Relaxed crystal structures

Lu2GeTe (I41/amd), relaxed in r2SCAN+rVV10:
{"group": "I4_1/amd", "origin": 1, "cell": {"a": 5.871, "c": 11.825}, "sites": [["Ge", "4a", 0, 0, 0], ["Te", "4b", 0, 0, 0.5], ["Lu", "8e", 0, 0, 0.2348]]}
